Relaxed surfaces of Ag2HgSiS3Se (Pmn21)

Miller indices refer to the conventional cell with roughly a = 8.0 Å, b = 6.8 Å, c = 6.6 Å. A slab's termination, or an adsorbate's site, needn't be the most stable one. Unless it was free, the lattice is the bulk crystal's, which may come from another functional.

A (100) slab (8 Ag, 4 Hg, 12 S, 4 Se and 4 Si atoms), relaxed in r2SCAN+rVV10 with the first 12 atoms held:
32
Lattice="6.7342 0 0 0 7.0682 0 0 0 29.2795" pbc="T T F"
Si 0.058 1.266 12.735
Se 4.513 1.41 12.735
Hg 3.405 6.127 12.735
S 0.809 6.354 12.735
Ag 6.532 4.741 14.388
S 0.702 2.359 14.461
S 4.069 4.709 14.818
Ag 3.165 2.327 14.891
S 4.176 0.714 16.544
Hg 0.038 0.941 16.544
Se 1.146 5.659 16.544
Si 3.425 5.803 16.544
S 4.513 4.935 7.153
Ag 4.171 2.725 7.84
Se 1.293 5.55 8.399
Si 3.562 5.758 8.791
S 4.25 0.719 9.066
Hg 0.056 0.425 9.437
Ag 3.183 2.449 10.653
S 4.132 4.792 10.659
Ag 6.704 4.83 10.714
S 0.7 2.343 10.985
S 4.067 4.725 18.294
Ag 3.337 2.238 18.566
S 0.765 2.276 18.62
Ag 6.55 4.619 18.627
Hg 3.424 6.643 19.842
S 0.883 6.349 20.214
Si 0.195 1.31 20.488
Se 4.66 1.518 20.88
Ag 0.804 4.343 21.44
S 1.146 2.133 22.126
